Relaxed structures: amorphous SiO2/HfO2 with an oxide layer of 50% Ga and 50% Ge

Each slab has the added oxide between SiO2 below and HfO2 above. Learned potentials melted, quenched and relaxed it. DFT then relaxed only its middle, for up to 12 steps.

A slab (Ga4Ge4Hf24O110Si24), relaxed in r2SCAN:
166
Lattice="10.5 0 0 0 10.5 0 0 0 29" pbc="T T F"
O 6.674 5.241 5.259
O 9.338 4.465 5.4
O 5.724 2.921 5.503
O 8.583 6.984 5.489
O 5.652 0.36 5.633
O 3.814 4.537 5.714
O 0.122 8.522 5.731
O 7.84 9.416 5.727
O 0.932 2.723 5.776
Si 8.158 5.497 5.889
O 5.369 8.294 5.879
O 1.144 0.239 5.974
Si 5.435 4.437 5.958
O 3.397 1.702 6.066
O 3.029 6.829 6.095
Si 9.041 8.372 6.145
Si 5.002 1.686 6.249
Si 6.322 9.556 6.293
Si 0.051 3.935 6.354
Si 1.845 1.586 6.476
O 1.177 5.092 6.576
O 2.973 9.179 6.62
Si 1.333 9.261 6.577
Si 2.759 5.348 6.677
Si 4.019 7.942 6.711
O 5.596 4.886 7.52
O 8.157 5.403 7.516
O 9.838 3.473 7.748
O 5.412 1.902 7.795
O 8.956 8.503 7.767
O 6.14 9.698 7.911
O 1.737 1.59 8.096
O 4.577 7.365 8.148
O 0.969 8.95 8.134
O 3.217 5.222 8.26
Si 8.679 4.283 8.567
Si 4.744 5.787 8.573
O 9.903 0.354 8.829
Si 9.995 9.21 8.779
O 7.448 3.324 9.025
Si 6.087 2.429 9.194
Si 0.749 1.145 9.302
Si 5.876 10.082 9.442
O 4.253 10.028 9.535
O 9.317 5.014 9.837
O 6.499 1.021 9.868
O 5.493 5.823 10.003
O 1.65 0.135 10.202
O 0.192 2.325 10.241
O 4.957 3.106 10.203
O 9.927 8.455 10.171
O 6.606 9.115 10.496
Si 3.17 10.358 10.671
O 2.449 3.542 11.197
O 3.666 1.168 11.43
Si 3.881 2.751 11.412
Si 9.034 5.094 11.427
Si 6.092 5.805 11.529
O 7.432 4.852 11.649
Ge 0.84 3.017 11.696
Si 9.828 8.088 11.725
O 3.128 9.133 11.698
O 9.478 6.545 11.941
Si 7.017 8.755 12.014
O 6.605 7.212 12.106
O 10.049 4.079 12.193
O 8.605 8.968 12.309
O 4.859 5.406 12.469
O 0.708 8.416 12.464
O 4.337 3.014 12.938
Si 2.236 8.68 12.947
O 1.035 1.953 13.042
O 6.293 9.633 13.147
O 3.028 7.411 13.524
Si 4.4 4.441 13.695
Ga 0.773 0.577 14.053
O 2.061 9.777 14.133
O 2.894 4.852 14.274
O 6.2 1.295 14.758
Ge 6.333 10.05 14.831
O 5.475 4.427 14.851
Ge 2.52 6.451 14.885
O 10.199 10.388 15.258
O 1.044 7.185 15.427
O 4.888 9.373 15.543
O 7.609 9.685 15.98
O 6.534 6.705 16.246
Hf 0.832 9.057 16.22
Ge 5.936 2.086 16.262
O 3.581 6.705 16.288
Ga 5.144 7.784 16.315
O 4.322 2.655 16.519
Ga 6.104 4.991 16.455
O 7.134 3.371 16.568
O 2.096 10.444 16.828
O 6.55 1.105 17.653
O 9.989 8.907 17.764
Hf 8.153 10.017 17.848
O 9.866 4.481 18.034
O 4.763 4.863 17.978
O 1.93 8.146 18.049
O 9.325 1.292 18.131
O 2.142 4.766 18.05
O 4.584 8.269 18.125
Hf 3.388 3.146 18.215
Hf 8.398 3.168 18.285
O 7.388 5.049 18.332
Hf 3.111 6.488 18.427
O 7.47 8.161 18.364
Hf 3.136 9.881 18.379
O 3.98 1.192 18.531
Ga 8.154 6.579 18.909
O 1.569 2.658 19.241
Hf 0.612 4.604 19.506
Hf 5.662 1.223 19.638
Hf 0.441 8.312 19.582
O 6.915 10.155 19.633
Hf 0.198 1.181 19.676
O 6.865 2.941 19.653
Hf 5.843 4.817 19.737
Hf 5.893 8.343 19.744
O 1.603 10.131 19.663
O 1.572 6.47 19.805
O 4.344 3.202 20.036
O 9.621 6.632 19.963
O 9.621 3.007 20.129
O 4.316 6.46 20.071
O 9.607 9.936 20.139
O 4.428 9.883 20.164
O 6.816 6.562 20.253
O 0.248 1.26 21.768
O 5.496 1.252 21.764
O 0.241 4.769 21.765
O 5.49 4.755 21.759
O 0.249 8.275 21.776
O 5.498 8.251 21.767
O 2.967 1.259 21.961
O 8.217 1.259 21.964
O 2.961 4.758 21.952
O 8.213 4.765 21.959
O 2.968 8.261 21.964
O 8.22 8.263 21.971
Hf 4.077 3.009 22.241
Hf 9.327 3.014 22.245
Hf 4.081 6.508 22.242
Hf 4.083 10.009 22.247
Hf 9.332 6.513 22.255
Hf 9.335 10.014 22.259
Hf 1.493 4.762 23.349
Hf 6.739 4.758 23.347
Hf 1.494 1.262 23.353
Hf 6.743 1.257 23.352
Hf 1.499 8.263 23.359
Hf 6.744 8.256 23.355
O 0.193 3.021 23.719
O 5.442 3.008 23.718
O 0.2 6.517 23.729
O 5.446 6.501 23.721
O 0.199 10.021 23.74
O 5.447 10.005 23.725
O 2.637 3.013 23.771
O 7.884 3.01 23.77
O 2.643 6.508 23.77
O 7.889 6.506 23.78
O 2.642 10.014 23.776
O 7.889 10.01 23.782

A slab (Ga4Ge4Hf24O110Si24), relaxed in r2SCAN:
166
Lattice="10.5 0 0 0 10.5 0 0 0 29" pbc="T T F"
O 9.456 5.36 5.361
O 6.75 5.894 5.383
O 4.896 7.964 5.357
O 4.37 0.25 5.658
O 1.628 4.806 5.744
O 0.571 7.324 5.658
O 4.18 5.397 5.815
O 2.514 9.02 5.759
Si 5.356 6.507 5.976
O 6.089 2.103 6.124
O 3.513 2.834 6.103
Si 0.357 5.767 6.097
Si 4.083 9.208 6.082
O 0.042 10.028 6.112
Si 8.049 5.33 6.188
Si 1.043 8.726 6.318
Si 3.06 4.377 6.416
Si 4.574 1.642 6.476
O 7.927 3.803 6.697
O 8.487 1.21 6.893
Si 7.349 2.369 7.105
Si 9.803 0.37 7.316
O 8.207 6.273 7.508
O 5.62 6.753 7.559
O 0.142 5.611 7.718
O 4.476 9.098 7.662
O 1.114 8.47 7.91
O 0.369 1.413 8.02
O 2.906 4.525 8.04
O 4.504 1.344 8.08
O 9.441 9.755 8.444
Si 4.758 7.742 8.496
O 6.78 2.412 8.641
Si 9.351 6.058 8.623
O 3.315 7.041 8.663
Si 0.017 8.71 9.068
Si 5.456 1.721 9.319
Si 2.985 5.59 9.26
O 9.71 7.377 9.435
Si 0.62 1.568 9.624
O 9.14 4.916 9.768
O 5.568 8.011 9.844
O 5.968 0.421 10.133
O 1.931 0.671 10.133
O 0.624 3.128 10.107
O 1.697 5.943 10.205
O 9.777 0.981 10.295
O 4.207 5.239 10.269
O 4.582 2.572 10.398
O 0.409 9.231 10.546
Si 9.897 3.954 10.842
O 2.678 8.392 10.965
Si 1.856 9.803 11.062
O 7.838 7.822 11.205
Si 6.242 7.905 11.31
O 8.79 2.945 11.502
Si 1.953 6.965 11.483
Si 6.284 0.271 11.718
Si 9.142 1.365 11.724
Si 4.436 5.549 11.858
O 7.843 0.473 12.008
Si 4.47 2.601 12.029
O -0.001 4.727 12.137
O 5.655 6.59 12.059
O 5.848 9.27 12.141
Ga 9.328 7.643 12.157
O 0.588 7.297 12.25
O 3.057 6.215 12.412
O 5.54 1.475 12.515
O 4.779 4.112 12.528
O 2.108 10.221 12.61
O 3.038 2.145 12.682
O 10.214 1.036 12.863
O 8.631 6.283 13.482
Si 2.708 0.858 13.635
O 9.18 8.825 13.639
Ge 9.914 5.036 13.752
Hf 10.346 10.321 14.433
O 9.353 3.604 14.521
O 3.984 0.502 14.552
O 0.699 5.748 14.72
Ga 8.182 7.662 14.723
O 1.577 0.861 14.837
O 1.256 8.678 15.057
O 8.809 0.758 15.201
O 4.733 6.557 15.172
O 6.819 8.73 15.413
O 4.462 3.351 15.504
O 6.596 1.427 15.722
Ge 0.508 7.205 15.666
Hf 8.268 2.717 15.882
Hf 4.636 1.586 16.121
O 9.279 7.282 16.114
Ga 5.16 8.034 16.08
Ga 7.494 10.338 16.133
O 7.233 4.394 16.294
Hf 4.765 5.048 16.434
O 4.027 9.321 16.646
Hf 2.137 10.026 16.639
O 10.475 10.13 16.66
O 2.876 1.397 17.256
O 1.182 7.132 17.284
O 3.094 5.165 17.399
O 5.918 6.794 17.469
O 9.236 2.44 17.603
O 7.79 10.141 17.933
O 5.573 1.641 18.044
Hf 7.522 5.308 18.085
O 5.612 4.487 18.292
O 9.546 5.306 18.297
Hf 9.904 10.162 18.532
Ge 0.004 6.786 18.555
O 1.613 10.143 18.557
O 9.747 8.278 18.976
O 1.171 3.419 19.086
O 5.281 8.735 19.116
Hf 2.34 1.564 19.203
Hf 5.983 0.017 19.267
Hf 2.595 4.913 19.264
Ge 5.558 7.075 19.259
Hf 9.668 3.122 19.396
O 7.715 3.809 19.424
Hf 5.768 2.994 19.578
O 3.706 3.261 19.617
O 7.173 6.538 19.736
O 0.163 1.26 19.765
O 0.986 6.177 19.838
O 4.107 6.293 19.849
O 4.154 0.839 19.914
O 7.336 1.306 19.969
O 2.299 4.894 21.511
O 5.806 4.895 21.513
O 9.299 4.891 21.515
O 2.299 10.144 21.511
O 5.809 10.144 21.512
O 9.3 10.142 21.515
O 2.298 2.168 21.703
O 5.801 2.169 21.705
O 9.298 2.167 21.711
O 2.3 7.419 21.703
O 5.803 7.419 21.706
O 9.301 7.418 21.709
Hf 0.548 1.052 21.997
Hf 4.051 1.055 21.994
Hf 7.549 1.052 22
Hf 0.549 6.303 21.996
Hf 4.051 6.305 21.995
Hf 7.552 6.302 21.998
Hf 2.3 3.639 23.093
Hf 5.801 3.639 23.095
Hf 9.299 3.638 23.098
Hf 2.302 8.889 23.093
Hf 5.804 8.889 23.095
Hf 9.302 8.888 23.098
O 0.551 2.49 23.522
O 4.048 2.491 23.519
O 7.547 2.488 23.525
O 0.548 4.931 23.469
O 4.049 4.931 23.465
O 7.55 4.929 23.472
O 0.553 7.74 23.521
O 4.051 7.741 23.52
O 7.552 7.738 23.524
O 0.55 10.181 23.47
O 4.052 10.181 23.463
O 7.551 10.179 23.474

A slab (Ga4Ge4Hf24O110Si24), relaxed in r2SCAN:
166
Lattice="10.5 0 0 0 10.5 0 0 0 29" pbc="T T F"
O 3.771 7.743 5.307
O 9.585 5.311 5.411
O 9.465 2.635 5.534
O 9.933 0.17 5.585
O 1.26 6.575 5.584
O 5.697 9.625 5.588
O 1.648 9.165 5.685
O 7.476 1.032 5.948
Si 2.315 7.725 6.003
O 9.752 8.157 5.964
Si 10.224 6.617 6.149
O 6.062 6.858 6.078
Si 5.131 8.196 6.094
Si 9.016 1.282 6.301
O 4.958 1.707 6.284
Si 9.757 3.975 6.339
Si 0.182 9.459 6.301
Si 6.038 0.501 6.411
O 5.662 4.224 6.653
O 0.708 3.971 7.056
Si 4.71 3.021 7.222
O 3.136 3.356 7.25
Si 5.891 5.716 7.252
O 8.655 4.036 7.527
O 2.402 7.455 7.614
O 9.818 6.382 7.72
O 4.741 8.423 7.665
O 9.345 1.273 7.922
O 0.458 9.829 7.877
O 6.136 0.165 7.97
Si 1.774 3.389 8.121
O 4.539 5.926 8.144
O 7.151 5.95 8.241
Si 8.667 5.42 8.361
Si 3.788 7.325 8.42
O 1.317 1.88 8.552
Si 0.189 0.711 8.711
O 5.104 2.772 8.767
Si 5.628 1.216 9.175
O 1.925 4.156 9.539
O 4.365 0.51 9.907
O 9.097 5.174 9.893
O 3.387 7.551 9.989
O 6.817 1.585 10.231
O 0.13 0.429 10.302
O 6.937 4.197 10.896
O 1.241 6.188 10.898
O 7.591 6.887 10.932
O 6.026 9.073 10.876
Si 1.824 4.682 11.029
Si 8.054 5.35 11.121
Si 2.179 7.461 11.113
O 1.35 8.8 11.07
Ge 4.476 9.923 11.285
Si 6.676 2.674 11.436
Si 0.401 10.007 11.614
O 3.362 4.757 11.698
Si 6.54 7.797 11.706
O 0.881 3.839 12.025
O 5.376 6.736 12.004
O 9.419 9.549 12.035
O 5.235 2.69 12.168
O 7.733 2.215 12.536
Si 4.104 6.024 12.519
O 2.947 7.198 12.546
O 8.626 5.163 12.611
O 1.188 0.135 12.885
O 7.163 8.258 13.139
Ge 8.727 8.924 13.538
Si 0.779 3.648 13.621
Hf 4.122 3.326 13.682
O 9.855 7.56 13.792
Ga 8.7 1.702 13.862
O 4.451 5.253 13.876
O 10.381 2.402 14.012
Ge 9.303 5.918 14.002
O 2.259 3.391 14.135
O 3.74 1.036 14.156
Ga 2.088 0.14 14.436
O 0.176 4.929 14.367
O 8.711 10.456 14.458
O 6.134 0.156 15.281
O 5.292 2.65 15.285
O 8.116 5.724 15.301
Si 4.813 1.02 15.383
O 8.353 2.379 15.542
O 8.135 8.416 15.641
O 2.576 9.256 15.589
O 2.185 6.304 15.732
O 5.48 7.188 15.783
O 1.298 0.992 15.931
Ge 7.176 7.022 16.076
Hf 3.613 7.612 16.222
Ga 7.599 10.067 16.241
Ga 6.791 2.883 16.367
Hf 10.201 2.058 16.551
O 4.057 0.818 16.783
O 8.858 0.512 17.219
O 10.408 3.905 17.214
Hf 1.699 5.322 17.343
O 7.408 4.011 17.617
Hf 2.166 10.473 17.567
O 6.424 1.671 17.757
O 2.743 3.47 17.813
O 7.51 6.735 17.8
O 6.756 9.372 17.849
O 3.322 6.471 17.923
O 3.833 8.979 17.869
O 0.122 6.355 18.035
Hf 8.921 5.163 18.333
O 0.367 0.991 18.362
Hf 5.215 0.068 18.476
O 1.295 8.975 18.499
Si 9.396 0.322 18.786
O 3.168 0.879 19.097
O 2.111 4.035 19.063
O 9.19 9.275 19.276
Hf 3.825 2.8 19.512
Hf 7.064 2.838 19.462
O 5.358 3.891 19.458
Hf 3.789 7.682 19.54
Hf 0.161 7.752 19.53
Hf 7.06 7.987 19.457
O 8.584 1.254 19.827
O 8.618 4.073 19.833
O 5.488 6.67 19.921
O 8.815 6.75 19.944
O 5.347 9.135 19.913
O 5.474 1.39 20.042
O 1.93 6.805 20.085
O 0.121 2.584 21.636
O 3.627 2.583 21.63
O 7.125 2.584 21.633
O 0.126 7.835 21.646
O 3.628 7.836 21.647
O 7.129 7.838 21.648
O 0.125 0.057 21.834
O 3.626 0.056 21.833
O 7.126 0.057 21.841
O 0.127 5.309 21.834
O 3.627 5.309 21.83
O 7.126 5.311 21.835
Hf 1.876 1.173 22.117
Hf 5.375 1.172 22.118
Hf 8.875 1.175 22.122
Hf 1.877 6.426 22.127
Hf 5.376 6.427 22.127
Hf 8.877 6.427 22.128
Hf 0.125 3.837 23.221
Hf 3.626 3.836 23.215
Hf 7.124 3.836 23.219
Hf 0.126 9.091 23.229
Hf 3.625 9.09 23.23
Hf 7.126 9.089 23.233
O 1.877 2.545 23.586
O 5.374 2.542 23.587
O 8.872 2.544 23.594
O 1.877 4.985 23.648
O 5.373 4.983 23.648
O 8.875 4.984 23.648
O 1.876 7.797 23.601
O 5.377 7.794 23.602
O 8.879 7.796 23.604
O 1.875 10.24 23.651
O 5.372 10.237 23.654
O 8.877 10.239 23.655

A slab (Ga4Ge4Hf24O110Si24), relaxed in r2SCAN:
166
Lattice="10.5 0 0 0 10.5 0 0 0 29" pbc="T T F"
O 0.125 0.099 5.32
O 0.422 7.996 5.377
O 2.744 9.601 5.527
O 8.546 9.056 5.623
O 8.246 1.367 5.744
Si 1.164 9.407 5.785
O 7.656 3.997 5.928
O 8.871 6.288 5.887
Si 9.131 0.048 6.027
Si 9.46 7.758 6.107
O 4.395 0.877 6.476
O 6.388 6.367 6.464
O 4.925 8.612 6.542
Si 7.792 2.586 6.734
Si 7.702 5.45 6.663
Si 3.871 9.848 6.712
O 3.899 6.18 7.184
Si 5.206 7.167 7.224
O 3.931 3.467 7.288
O 6.352 2.299 7.388
O 1.158 9.436 7.397
Si 4.771 2.083 7.52
O 9.624 7.905 7.743
O 9.299 10.493 7.656
O 8.867 2.793 7.945
Si 3.706 4.853 8.12
Si 10.282 9.322 8.203
O 7.91 5.144 8.268
O 3.472 9.816 8.299
O 2.251 5.004 8.818
O 5.641 7.363 8.789
O 4.45 1.598 9.033
Si 8.786 3.986 9.056
O 4.762 5.004 9.369
O 10.286 4.35 9.458
Si 3.65 0.299 9.582
O 10.364 9.381 9.794
Si 1.265 4.629 10.015
Si 5.436 6.329 10.059
O 8.501 0.717 10.306
O 2.265 0.82 10.299
O 7.97 3.384 10.293
O 1.938 3.396 10.808
O 6.818 5.886 10.767
O 4.61 10.287 10.805
O 1.15 5.935 10.934
Si 9.33 9.956 10.895
Si 7.939 2.007 11.128
O 4.502 6.977 11.27
O 6.377 1.785 11.439
O 8.297 8.829 11.427
Si 2.279 1.971 11.485
Si 5.101 0.927 11.886
O 3.788 1.887 12.121
O 10.229 10.375 12.168
Si 7.303 5.511 12.275
O 8.96 2.152 12.382
Si 0.978 6.581 12.38
O 8.797 4.93 12.458
O 10.079 7.338 12.579
O 2.232 7.591 12.572
O 1.188 1.855 12.684
Si 3.787 7.151 12.718
Si 8.605 8.049 12.825
O 6.251 4.442 12.896
Si 10.192 1.266 12.995
O 7.375 6.983 13.034
O 5.644 0.199 13.229
O 1.007 5.362 13.515
O 3.875 5.861 13.691
O 4.474 8.243 13.784
Ga 9.64 5.206 14.018
O 8.739 9.006 14.088
Ge 4.851 9.872 14.515
O 9.881 1.166 14.561
Ge 6.046 3.894 14.562
O 4.353 3.455 14.836
O 7.069 2.592 15.061
Hf 2.544 4.881 15.065
O 3.599 0.342 15.152
O 9.261 6.654 15.186
O 9.519 3.97 15.424
O 6.35 5.399 15.413
Hf 5.15 6.914 15.529
O 5.809 9.029 15.737
Ga 3.724 2.022 15.906
Hf 8.838 2.115 15.935
Hf 9.582 8.714 15.871
O 2.146 3.058 16.045
O 1.154 5.85 16.092
O 3.532 6.165 16.233
O 0.826 9.604 16.15
Ga 9.776 5.562 16.597
O 8.341 10.041 16.726
O 10.236 1.773 17.434
Ga 6.749 9.351 17.422
O 4.592 1.964 17.488
O 5.567 7.17 17.492
O 10.273 7.509 17.519
Ge 1.528 9.772 17.738
O 7.628 1.929 17.812
O 8.389 5.247 17.823
O 0.347 4.537 17.916
O 2.341 0.822 17.994
O 2.554 8.295 17.973
Hf 1.568 2.843 18.133
O 2.837 4.56 18.137
Hf 1.69 6.332 18.063
O 7.757 7.921 18.163
O 6.153 4.414 18.345
Ge 6.929 6.279 18.514
O 5.423 9.785 18.634
Si 6.819 2.955 18.787
O 0.206 9.857 18.949
Hf 4.18 1.022 19.23
Hf 9.394 1.167 19.215
Hf 4.344 4.555 19.45
Hf 4.276 8.11 19.358
Hf 9.445 8.139 19.366
Hf 9.643 4.713 19.507
O 0.18 2.752 19.699
O 0.326 6.416 19.659
O 5.595 2.519 19.752
O 3.002 2.756 19.803
O 8.125 3.09 19.837
O 3.088 6.402 19.755
O 5.588 6.389 19.77
O 3.239 9.796 19.948
O 8.387 9.936 19.864
O 8.236 6.315 19.952
O 4.185 1.102 21.521
O 9.438 1.104 21.533
O 4.186 4.609 21.526
O 9.437 4.606 21.534
O 4.185 8.102 21.523
O 9.438 8.101 21.533
O 1.659 1.102 21.719
O 6.91 1.103 21.723
O 1.656 4.606 21.713
O 6.911 4.604 21.723
O 1.655 8.1 21.719
O 6.91 8.104 21.726
Hf 2.775 2.855 22.001
Hf 8.028 2.853 22.014
Hf 2.776 6.354 22.006
Hf 8.028 6.355 22.017
Hf 2.773 9.851 22.003
Hf 8.026 9.854 22.015
Hf 0.193 1.102 23.114
Hf 5.436 1.102 23.108
Hf 0.194 4.603 23.115
Hf 5.44 4.604 23.111
Hf 0.191 8.101 23.117
Hf 5.435 8.103 23.112
O 1.34 2.856 23.53
O 4.143 2.854 23.475
O 6.584 2.853 23.535
O 9.397 2.853 23.488
O 1.34 6.348 23.537
O 4.141 6.362 23.484
O 6.583 6.352 23.539
O 9.395 6.359 23.494
O 1.341 9.85 23.536
O 4.143 9.855 23.476
O 6.584 9.854 23.539
O 9.399 9.855 23.486

A slab (Ga4Ge4Hf24O110Si24), relaxed in r2SCAN:
166
Lattice="10.5 0 0 0 10.5 0 0 0 29" pbc="T T F"
O 7.008 1.477 5.478
O 7.602 4.289 5.511
O 7.91 9.407 5.563
O 3.692 1.853 5.678
O 8.846 6.849 5.736
O 3.615 4.779 5.779
O 2.352 7.379 5.854
O 5.194 10.15 5.882
O 0.074 8.82 6.086
Si 6.789 10.482 6.122
Si 7.038 2.917 6.248
O 2.514 9.981 6.18
Si 9.007 8.393 6.289
Si 3.836 0.393 6.432
Si 3.943 3.288 6.433
Si 7.943 5.652 6.383
Si 2.973 6.073 6.601
Si 1.629 8.667 6.574
O 6.534 6.389 6.696
O 5.534 3.272 6.788
O 8.116 2.613 7.414
O 1.665 5.462 7.352
O 4.109 6.675 7.607
O 2.869 3.189 7.662
O 8.678 5.124 7.747
O 6.96 10.434 7.743
O 8.649 8.45 7.887
O 3.984 0.674 8.037
O 0.127 3.354 7.966
Si 5.672 6.67 8.027
Si 1.584 4.051 8.13
O 1.655 8.47 8.201
Si 9.042 3.619 8.262
O 6.181 8.06 8.723
Si 7.398 9.168 8.663
O 5.913 5.393 8.995
O 1.962 0.249 9.476
Si 3.571 0.388 9.541
Si 1.247 9.298 9.545
O 8.714 3.487 9.85
O 1.764 4.332 9.754
O 10.191 9.558 9.755
O 4.176 9.445 9.988
O 7.718 9.494 10.187
O 4.138 1.558 10.471
Si 5.29 5.444 10.479
O 4.256 6.729 10.462
O 4.458 4.094 10.608
O 8.963 1.083 10.837
O 1.714 8.55 10.924
Si 9.094 10.004 10.853
Si 4.525 8.23 10.969
Si 9.167 2.631 11.167
O 0.271 2.843 11.302
Si 1.393 3.977 11.281
Si 4.139 2.808 11.469
O 6.45 5.514 11.601
O 5.948 8.248 11.696
O 2.283 0.374 12.126
O 2.614 3.115 12.085
O 0.97 5.251 12.177
Si 2.195 9.3 12.298
O 9.426 9.439 12.335
O 3.686 8.566 12.435
O 8.526 2.95 12.6
O 5.131 2.611 12.716
O 5.843 10.494 12.921
O 4.285 5.522 13.313
Ge 6.005 5.659 13.282
Ge 5.49 8.823 13.328
Ga 2.062 1.59 13.47
O 10.078 7.186 13.522
Si 0.484 5.834 13.645
Si 10.175 8.797 13.64
O 1.288 9.022 13.584
Ge 5.123 1.277 13.863
O 6.426 7.3 13.969
Ga 9.578 2.944 14.092
O 9.81 4.841 14.207
O 0.542 1.961 14.255
O 6.774 4.633 14.403
O 3.514 1.145 14.486
O 1.724 5.92 14.636
Ga 3.416 5.285 14.899
O 4.901 8.986 14.986
O 9.624 9.454 15.008
O 6.261 1.415 15.185
Ga 8.27 5.023 15.317
O 3.504 3.654 15.733
O 8.713 3.244 15.759
Hf 5.99 7.657 16.032
O 4.312 6.423 16.128
O 7.892 6.534 16.307
O 7.129 9.444 16.329
Si 6.577 0.483 16.455
Hf 9.432 9.906 16.906
O 7.898 1.069 17.202
O 10.265 1.362 17.404
O 5.331 0.786 17.53
Hf 3.818 3.016 17.512
O 10.253 5.023 17.547
O 0.845 9.759 17.486
Hf 8.94 2.86 17.732
O 9.613 7.952 17.72
O 2.638 8.08 17.731
O 5.151 4.596 17.779
O 5.163 8.234 17.818
O 2.693 1.325 18.026
O 7.952 4.653 18.038
Ge 8.833 6.296 17.99
Hf 3.6 6.306 18.105
Hf 3.471 9.867 18.112
O 2.549 4.37 18.22
Hf 0.854 0.889 19.028
O 7.292 6.671 18.979
Hf 0.833 8.266 18.983
O 7.415 2.693 19.187
Hf 0.803 4.814 19.216
O 7.293 9.884 19.232
Hf 6.356 4.576 19.287
O 1.893 6.49 19.349
Hf 6.301 1.086 19.46
O 10.381 2.888 19.485
Hf 6.284 8.266 19.508
O 4.891 2.787 19.601
O 9.865 6.339 19.642
O 2.115 9.816 19.573
O 10.041 9.928 19.648
O 4.837 6.365 19.694
O 4.751 9.935 19.705
O 2.97 1.142 21.275
O 8.22 1.125 21.274
O 2.971 4.636 21.268
O 8.22 4.626 21.269
O 2.97 8.145 21.271
O 8.22 8.129 21.272
O 0.25 1.136 21.47
O 5.5 1.133 21.467
O 0.249 4.633 21.47
O 5.499 4.633 21.464
O 0.247 8.138 21.471
O 5.499 8.136 21.466
Hf 4.388 6.385 21.75
Hf 4.384 2.884 21.753
Hf 9.635 2.883 21.756
Hf 9.637 6.382 21.755
Hf 4.383 9.886 21.757
Hf 9.633 9.885 21.759
Hf 1.72 1.138 22.861
Hf 6.969 1.128 22.859
Hf 1.725 4.636 22.856
Hf 6.972 4.628 22.854
Hf 1.722 8.139 22.858
Hf 6.971 8.129 22.857
O 3.018 2.891 23.23
O 8.264 2.877 23.227
O 3.021 6.388 23.222
O 8.269 6.373 23.227
O 3.016 9.89 23.232
O 8.264 9.874 23.233
O 0.575 2.888 23.286
O 5.823 2.882 23.281
O 0.58 6.388 23.281
O 5.827 6.382 23.278
O 0.573 9.89 23.288
O 5.822 9.881 23.285
